Relaxed surfaces of Mn2NiTiO6 (R-3)

Miller indices refer to the conventional cell with roughly a = 5.0 Å, c = 27.9 Å. A slab's termination, or an adsorbate's site, needn't be the most stable one. Unless it was free, the lattice is the bulk crystal's, which may come from another functional.

A (0001) slab with OH added as an adsorbate (1 H, 8 Mn, 4 Ni, 25 O and 4 Ti atoms, net moment 1 μB), relaxed in r2SCAN+U with the first 11 atoms held:
42
Lattice="5.0271 0 0 -2.5136 4.3536 0 0 0 32.5786" pbc="T T F"
Mn -0.008 2.903 6.691
O 3.398 0.242 7.009
O 1.014 1.284 7.011
O 3.108 2.823 7.008
Ti 2.506 4.35 7.934
Mn 2.505 1.449 8.211
O 1.589 0.066 9.159
O 4.167 1.343 9.161
O 1.77 2.938 9.161
Ni -0.006 2.9 10.114
Ni 5.022 0.001 10.659
O 0.851 1.583 11.588
O -1.579 2.822 11.589
O 0.71 4.306 11.587
Mn 2.51 1.453 12.483
Ti -0.003 2.906 12.85
O 4.007 1.562 13.744
O 1.665 2.694 13.748
O 1.857 0.102 13.75
Mn 5.022 0.002 14.66
Mn 2.508 1.452 15.425
O 0.648 1.351 16.336
O -1.677 3.112 16.339
O 1.009 4.247 16.342
Ti -0.007 2.902 17.238
Mn 5.019 0.001 17.601
O -0.714 1.504 18.5
O 1.562 2.988 18.496
O -0.862 4.218 18.498
Ni 2.509 1.453 19.409
Ni -0.009 2.906 19.995
O 3.382 0.141 20.906
O 0.943 1.354 20.898
O 3.199 2.865 20.897
Mn 0.002 0.007 21.832
Ti 2.504 1.447 22.157
O 1.533 0.059 23.005
O -0.791 1.382 22.99
O 1.805 2.969 23.037
Mn 0.019 2.92 23.772
O 0.39 3.694 25.343
H 1.319 3.886 25.509

A (0001) slab with O added as an adsorbate (8 Mn, 4 Ni, 25 O and 4 Ti atoms, net moment 2 μB), relaxed in r2SCAN+U with the first 11 atoms held:
41
Lattice="5.0271 0 0 -2.5136 4.3536 0 0 0 32.5786" pbc="T T F"
Mn -0.008 2.903 6.691
O 3.398 0.242 7.009
O 1.014 1.284 7.011
O 3.108 2.823 7.008
Ti 2.506 4.35 7.934
Mn 2.505 1.449 8.211
O 1.589 0.066 9.159
O 4.167 1.343 9.161
O 1.77 2.938 9.161
Ni -0.006 2.9 10.114
Ni 5.022 0.001 10.659
O 0.852 1.583 11.588
O -1.578 2.822 11.589
O 0.71 4.306 11.587
Mn 2.511 1.452 12.483
Ti -0.003 2.905 12.85
O 4.007 1.562 13.744
O 1.665 2.694 13.748
O 1.857 0.102 13.751
Mn 5.022 0.001 14.661
Mn 2.508 1.451 15.425
O 0.648 1.35 16.336
O -1.677 3.111 16.339
O 1.01 4.247 16.343
Ti -0.007 2.901 17.239
Mn 5.02 0 17.602
O -0.713 1.504 18.5
O 1.562 2.988 18.498
O -0.863 4.216 18.499
Ni 2.51 1.451 19.408
Ni -0.007 2.908 19.999
O 3.379 0.154 20.899
O 0.937 1.346 20.899
O 3.193 2.861 20.896
Mn 5.013 0.002 21.831
Ti 2.486 1.47 22.159
O 1.57 0.006 22.995
O 4.215 1.374 22.996
O 1.751 2.983 22.995
Mn -0.038 2.9 23.785
O 0.406 2.921 25.309

A (0001) slab with O2H added as an adsorbate (1 H, 8 Mn, 4 Ni, 26 O and 4 Ti atoms, net moment 1 μB), relaxed in r2SCAN+U with the first 11 atoms held:
43
Lattice="5.0271 0 0 -2.5136 4.3536 0 0 0 32.5786" pbc="T T F"
Mn -0.008 2.903 6.691
O 3.398 0.242 7.009
O 1.014 1.284 7.011
O 3.108 2.823 7.008
Ti 2.506 4.35 7.934
Mn 2.505 1.449 8.211
O 1.589 0.066 9.159
O 4.167 1.343 9.161
O 1.77 2.938 9.161
Ni -0.006 2.9 10.114
Ni 5.022 0.001 10.659
O 0.851 1.583 11.588
O -1.578 2.823 11.589
O 0.71 4.305 11.587
Mn 2.511 1.452 12.483
Ti -0.003 2.905 12.849
O 4.007 1.561 13.743
O 1.666 2.694 13.747
O 1.857 0.102 13.75
Mn 5.023 0.001 14.661
Mn 2.508 1.451 15.423
O 0.647 1.35 16.335
O -1.677 3.111 16.339
O 1.009 4.246 16.342
Ti -0.006 2.9 17.238
Mn 2.507 4.353 17.6
O -0.715 1.501 18.5
O 1.565 2.985 18.495
O -0.863 4.218 18.499
Ni 2.509 1.451 19.412
Ni -0.006 2.899 19.989
O 3.386 0.116 20.91
O 0.936 1.372 20.919
O 3.217 2.853 20.902
Mn -2.493 4.35 21.845
Ti 2.538 1.425 22.144
O 1.547 0.086 23
O 4.193 1.246 23.03
O 1.91 2.974 23.151
Mn 0.002 2.86 23.759
H 2.576 3.451 24.504
O 2.878 3.589 25.484
O -0.882 3.193 25.563

A (0001) slab with O2H added as an adsorbate (1 H, 8 Mn, 4 Ni, 26 O and 4 Ti atoms, net moment 1 μB), relaxed in r2SCAN+U with the first 11 atoms held:
43
Lattice="5.0271 0 0 -2.5136 4.3536 0 0 0 32.5786" pbc="T T F"
Mn -0.008 2.903 6.691
O 3.398 0.242 7.009
O 1.014 1.284 7.011
O 3.108 2.823 7.008
Ti 2.506 4.35 7.934
Mn 2.505 1.449 8.211
O 1.589 0.066 9.159
O 4.167 1.343 9.161
O 1.77 2.938 9.161
Ni -0.006 2.9 10.114
Ni 5.022 0.001 10.659
O 0.851 1.583 11.588
O -1.579 2.823 11.589
O 0.709 4.307 11.587
Mn 2.51 1.453 12.483
Ti -0.004 2.906 12.85
O 4.006 1.563 13.745
O 1.664 2.694 13.748
O 1.857 0.102 13.751
Mn 5.022 0.002 14.66
Mn 2.507 1.453 15.426
O 0.646 1.352 16.336
O -1.678 3.114 16.339
O 1.009 4.247 16.342
Ti -0.008 2.902 17.239
Mn 5.018 0.001 17.601
O -0.716 1.505 18.499
O 1.561 2.989 18.498
O -0.864 4.219 18.5
Ni 2.507 1.452 19.409
Ni -0.008 2.913 19.999
O 3.381 0.152 20.902
O 0.926 1.355 20.905
O 3.193 2.866 20.897
Mn 2.499 4.35 21.834
Ti 2.475 1.476 22.159
O 1.558 0.014 22.993
O 4.179 1.338 23.029
O 1.778 2.986 23.015
Mn -0.09 2.876 23.811
O 0.221 2.208 25.532
O 0.423 3.63 25.689
H -0.412 3.941 26.085

A (0001) slab with O2H added as an adsorbate (1 H, 8 Mn, 4 Ni, 26 O and 4 Ti atoms, net moment 1 μB), relaxed in r2SCAN+U with the first 11 atoms held:
43
Lattice="5.0271 0 0 -2.5136 4.3536 0 0 0 32.5786" pbc="T T F"
Mn -0.008 2.903 6.691
O 3.398 0.242 7.009
O 1.014 1.284 7.011
O 3.108 2.823 7.008
Ti 2.506 4.35 7.934
Mn 2.505 1.449 8.211
O 1.589 0.066 9.159
O 4.167 1.343 9.161
O 1.77 2.938 9.161
Ni -0.006 2.9 10.114
Ni 5.022 0.001 10.659
O 0.852 1.583 11.588
O -1.578 2.822 11.589
O 0.71 4.306 11.587
Mn 2.51 1.452 12.483
Ti -0.003 2.905 12.85
O 4.007 1.561 13.744
O 1.665 2.693 13.748
O 1.857 0.102 13.751
Mn 5.022 0.001 14.661
Mn 2.508 1.451 15.424
O 0.648 1.35 16.336
O -1.677 3.111 16.339
O 1.01 4.246 16.342
Ti -0.007 2.901 17.24
Mn 5.02 0 17.6
O -0.714 1.503 18.5
O 1.563 2.987 18.498
O -0.862 4.217 18.497
Ni 2.507 1.451 19.408
Ni 0 2.901 19.997
O 3.379 0.15 20.899
O 0.941 1.349 20.903
O 3.212 2.868 20.907
Mn 5.016 0.013 21.836
Ti 2.533 1.471 22.153
O 1.56 0.08 23.039
O 4.197 1.302 23.013
O 1.733 3 22.997
Mn 0.005 2.98 23.798
O -0.938 2.832 25.393
H -0.048 1.136 25.51
O 0.246 2.057 25.646

A (0001) slab (8 Mn, 4 Ni, 24 O and 4 Ti atoms), relaxed in r2SCAN+U with the first 11 atoms held:
40
Lattice="5.0271 0 0 -2.5136 4.3536 0 0 0 32.5786" pbc="T T F"
Mn -0.008 2.903 6.691
O 3.398 0.242 7.009
O 1.014 1.284 7.011
O 3.108 2.823 7.008
Ti 2.506 4.35 7.934
Mn 2.505 1.449 8.211
O 1.589 0.066 9.159
O 4.167 1.343 9.161
O 1.77 2.938 9.161
Ni -0.006 2.9 10.114
Ni 5.022 0.001 10.659
O 0.852 1.583 11.588
O -1.578 2.822 11.589
O 0.71 4.306 11.587
Mn 2.511 1.453 12.483
Ti -0.003 2.905 12.85
O 4.007 1.562 13.744
O 1.665 2.694 13.748
O 1.857 0.102 13.75
Mn 5.022 0.002 14.66
Mn 2.508 1.451 15.426
O 0.647 1.351 16.336
O -1.675 3.113 16.339
O 1.01 4.245 16.342
Ti -0.007 2.901 17.236
Mn 5.02 0.001 17.603
O -0.719 1.501 18.499
O 1.568 2.984 18.497
O -0.862 4.224 18.498
Ni 2.509 1.452 19.426
Ni -0.004 2.906 19.972
O 3.366 0.108 20.926
O 0.916 1.385 20.928
O 3.246 2.867 20.925
Mn 0 0.003 21.876
Ti 2.513 1.455 22.152
O 1.491 0.167 23.075
O 4.135 1.209 23.078
O 1.912 2.982 23.08
Mn 0 2.903 23.397
